Relaxed structures: I-42m Cu2CdSiTe4(001) on I-42d CuPN2(101)

2 cells of Cu2CdSiTe4(001) on 4 of CuPN2(101), with [110] along [10-1]; the film is strained by +2.8% and +2.4% in the plane and −3.6% along its normal. The learned potential PET-MAD placed the film on the substrate, for up to three pairs of terminations. DFT then relaxed up to 6 Å on each side of the interface, with the rest of the substrate held and the rest of the film rigid, and the same atoms of each slab alone.

The interface (8 Cd, 56 Cu, 80 N, 40 P, 8 Si and 32 Te atoms), relaxed in r2SCAN+rVV10:
224
Lattice="0 8.8651 0 -8.9001 0 0 0 0 56" pbc="T T F"
Cu -8.887 6.995 7.367
Cu -4.437 6.995 7.367
N -7.353 8.017 7.479
N -2.903 8.017 7.479
Cu -8.682 0.445 8.184
Cu -4.232 0.445 8.184
N -7.778 2.101 8.789
N -3.328 2.101 8.789
P -4.482 3.327 8.791
P -0.032 3.327 8.791
N -5.594 6.464 8.816
N -1.144 6.464 8.816
P -6.693 7.699 8.886
P -2.243 7.699 8.886
N -5.893 0.247 9.425
N -1.442 0.247 9.425
N -8.145 4.657 9.477
N -3.695 4.657 9.477
P -6.66 1.656 9.866
P -2.21 1.656 9.866
P -8.895 6.029 9.891
P -4.445 6.029 9.891
N -5.538 2.832 10.131
N -1.088 2.832 10.131
N -7.771 7.242 10.134
N -3.321 7.242 10.134
Cu -6.67 4.378 10.769
Cu -2.22 4.378 10.769
Cu -8.893 8.808 10.821
Cu -4.443 8.808 10.821
N -7.431 1.325 11.339
N -2.981 1.325 11.339
N -5.222 5.767 11.359
N -0.772 5.767 11.359
Cu -4.469 2.68 11.805
Cu -0.019 2.68 11.805
Cu -6.676 7.136 11.819
Cu -2.226 7.136 11.819
N -7.789 4.273 12.614
N -3.339 4.273 12.614
N -5.565 8.707 12.619
N -1.115 8.707 12.619
P -6.682 1.048 12.758
P -2.232 1.048 12.758
P -4.455 5.477 12.764
P -0.005 5.477 12.764
N -5.939 2.434 13.259
N -1.489 2.434 13.259
N -8.164 6.867 13.259
N -3.714 6.867 13.259
P -6.675 3.821 13.74
P -2.225 3.821 13.74
P -4.45 8.254 13.74
P 0 8.254 13.74
N -7.788 0.587 13.895
N -3.337 0.587 13.895
N -5.563 5.02 13.895
N -1.113 5.02 13.895
Cu -4.45 2.164 14.702
Cu 0 2.164 14.702
Cu -6.675 6.596 14.702
Cu -2.225 6.596 14.702
N -7.411 3.551 15.183
N -2.961 3.551 15.183
N -5.186 7.983 15.183
N -0.736 7.983 15.183
Cu -6.675 0.506 15.664
Cu -2.225 0.506 15.664
Cu -4.45 4.938 15.664
Cu 0 4.938 15.664
N -5.563 2.082 16.471
N -1.113 2.082 16.471
N -7.788 6.515 16.471
N -3.337 6.515 16.471
P -6.675 3.28 16.626
P -2.225 3.28 16.626
P -4.45 7.713 16.626
P 0 7.713 16.626
N -8.164 0.235 17.107
N -3.714 0.235 17.107
N -5.939 4.668 17.107
N -1.489 4.668 17.107
P -4.45 1.623 17.588
P 0 1.623 17.588
P -6.675 6.055 17.588
P -2.225 6.055 17.588
N -7.788 2.821 17.744
N -3.337 2.821 17.744
N -5.563 7.253 17.744
N -1.113 7.253 17.744
Cu -4.45 4.397 18.551
Cu 0 4.397 18.551
Cu -6.675 8.83 18.551
Cu -2.225 8.83 18.551
N -5.186 1.352 19.032
N -0.736 1.352 19.032
N -7.411 5.785 19.032
N -2.961 5.785 19.032
Cu -6.675 2.74 19.513
Cu -2.225 2.74 19.513
Cu -4.45 7.172 19.513
Cu 0 7.172 19.513
N -5.563 4.316 20.32
N -1.113 4.316 20.32
N -7.788 8.749 20.32
N -3.337 8.749 20.32
P -4.45 1.082 20.475
P 0 1.082 20.475
P -6.675 5.514 20.475
P -2.225 5.514 20.475
N -8.164 2.469 20.956
N -3.714 2.469 20.956
N -5.939 6.902 20.956
N -1.489 6.902 20.956
P -0.004 3.859 21.448
P -4.458 3.853 21.455
P -6.684 8.286 21.453
P -2.233 8.288 21.456
N -5.561 0.624 21.609
N -1.108 0.623 21.611
N -7.785 5.057 21.6
N -3.337 5.053 21.599
Cu -6.689 2.205 22.407
Cu -2.221 2.2 22.419
Cu -4.447 6.616 22.398
Cu 0 6.628 22.388
N -5.205 3.568 22.89
N -0.745 3.588 22.881
N -7.439 8.009 22.871
N -2.987 8.011 22.878
Cu -4.476 0.54 23.426
Cu -6.681 4.955 23.416
Cu -2.236 4.969 23.404
Cu -0.032 0.575 23.452
N -7.752 2.098 24.101
N -3.326 2.074 24.1
N -5.528 6.536 24.068
N -1.092 6.551 24.061
P -8.886 3.279 24.341
P -6.667 7.728 24.326
P -2.239 7.739 24.347
P -4.44 3.27 24.357
N -5.923 0.232 24.781
N -1.505 0.238 24.83
N -8.154 4.674 24.837
N -3.679 4.655 24.81
P -4.478 6.053 25.307
P -0.032 6.105 25.268
P -6.688 1.592 25.387
P -2.241 1.634 25.359
N -1.082 2.806 25.417
N -7.772 7.238 25.406
N -3.324 7.213 25.43
N -5.521 2.779 25.475
Cu -6.539 4.379 26.197
Cu -2.076 4.247 26.392
N -0.872 5.868 26.623
N -5.255 5.778 26.665
Cu -6.634 6.934 27.128
Cu -2.351 6.917 27.201
Cu -3.228 2.069 27.306
Cu -8.825 6.435 28.206
Te -3.588 8.707 28.525
Te -7.981 3.96 28.562
Te -7.607 8.687 28.624
Te -3.236 4.266 28.661
Si -1.124 3.897 30.101
Cd -1.234 8.293 30.078
Si -5.584 8.4 30.147
Cd -5.713 3.937 30.179
Te -5.516 1.55 31.724
Te -1.085 1.865 31.672
Te -1.082 5.935 31.691
Te -5.526 6.364 31.69
Cu -7.752 1.74 32.987
Cu -3.3 1.739 32.985
Cu -7.75 6.171 32.985
Cu -3.302 6.172 32.987
Te -7.567 3.958 34.284
Te -3.501 3.954 34.281
Te -7.951 8.386 34.281
Te -3.117 8.39 34.284
Cd -1.084 3.948 35.827
Si -5.533 3.952 35.828
Cd -5.534 8.38 35.827
Si -1.083 8.385 35.828
Te -1.076 1.545 37.383
Te -5.528 1.923 37.378
Te -5.526 5.978 37.383
Te -1.078 6.355 37.378
Cu -7.75 1.739 38.665
Cu -3.302 1.74 38.667
Cu -7.752 6.172 38.667
Cu -3.3 6.171 38.665
Te -7.951 3.954 39.961
Te -3.117 3.958 39.964
Te -7.567 8.39 39.964
Te -3.501 8.386 39.961
Cd -5.534 3.948 41.507
Si -1.083 3.952 41.509
Si -5.533 8.385 41.509
Cd -1.084 8.38 41.507
Te -5.526 1.545 43.063
Te -1.078 1.923 43.058
Te -1.076 5.978 43.063
Te -5.528 6.355 43.058
Cu -7.752 1.74 44.348
Cu -3.3 1.739 44.346
Cu -7.75 6.171 44.346
Cu -3.302 6.172 44.348
Te -7.574 3.946 45.639
Te -3.491 3.966 45.636
Te -7.941 8.399 45.636
Te -3.124 8.379 45.639
Si -5.531 3.95 47.171
Cd -1.083 3.953 47.243
Cd -5.533 8.386 47.243
Si -1.081 8.383 47.171
Cu -7.764 1.735 48.727
Cu -3.314 6.168 48.727
Te -1.281 1.495 48.758
Te -5.347 1.976 48.764
Te -5.731 5.928 48.758
Te -0.897 6.409 48.764

The strained slab of I-42m Cu2CdSiTe4(001) alone (8 Cd, 16 Cu, 8 Si and 32 Te atoms), relaxed in r2SCAN+rVV10:
64
Lattice="0 8.8651 0 -8.9001 0 0 0 0 33.6" pbc="T T F"
Cu -3.3 1.683 6.673
Te -7.977 3.707 6.676
Te -3.048 4.089 6.679
Cu -7.75 6.116 6.673
Te -3.527 8.139 6.676
Te -7.498 8.522 6.679
Cd -5.513 3.889 8.212
Cd -1.063 8.322 8.212
Si -1.062 3.891 8.279
Si -5.512 8.324 8.279
Te -5.502 1.497 9.831
Te -1.072 1.851 9.829
Te -1.052 5.929 9.831
Te -5.522 6.284 9.829
Cu -7.736 1.675 11.118
Cu -3.284 1.673 11.116
Cu -7.734 6.106 11.116
Cu -3.286 6.107 11.118
Te -7.551 3.892 12.415
Te -3.485 3.888 12.412
Te -7.935 8.321 12.412
Te -3.101 8.325 12.415
Si -5.517 3.887 13.96
Cd -1.068 3.882 13.958
Cd -5.518 8.315 13.958
Si -1.067 8.319 13.96
Te -1.06 1.48 15.514
Te -5.512 1.857 15.509
Te -5.51 5.913 15.514
Te -1.062 6.29 15.509
Cu -7.734 1.673 16.797
Cu -3.286 1.675 16.799
Cu -7.736 6.107 16.799
Cu -3.284 6.106 16.797
Te -7.935 3.888 18.092
Te -3.101 3.892 18.096
Te -7.551 8.325 18.096
Te -3.485 8.321 18.092
Cd -5.518 3.882 19.639
Si -1.067 3.887 19.64
Si -5.517 8.319 19.64
Cd -1.068 8.315 19.639
Te -5.51 1.48 21.194
Te -1.062 1.857 21.189
Te -1.06 5.913 21.194
Te -5.512 6.29 21.189
Cu -7.736 1.675 22.479
Cu -3.284 1.673 22.477
Cu -7.734 6.106 22.477
Cu -3.286 6.107 22.479
Te -7.558 3.881 23.77
Te -3.475 3.901 23.767
Te -7.925 8.334 23.767
Te -3.108 8.313 23.77
Si -5.515 3.885 25.302
Si -1.065 8.318 25.302
Cd -1.067 3.888 25.374
Cd -5.517 8.32 25.374
Te -1.265 1.43 26.89
Cu -7.748 1.67 26.859
Te -5.331 1.911 26.895
Te -5.715 5.863 26.89
Cu -3.298 6.103 26.859
Te -0.881 6.343 26.895
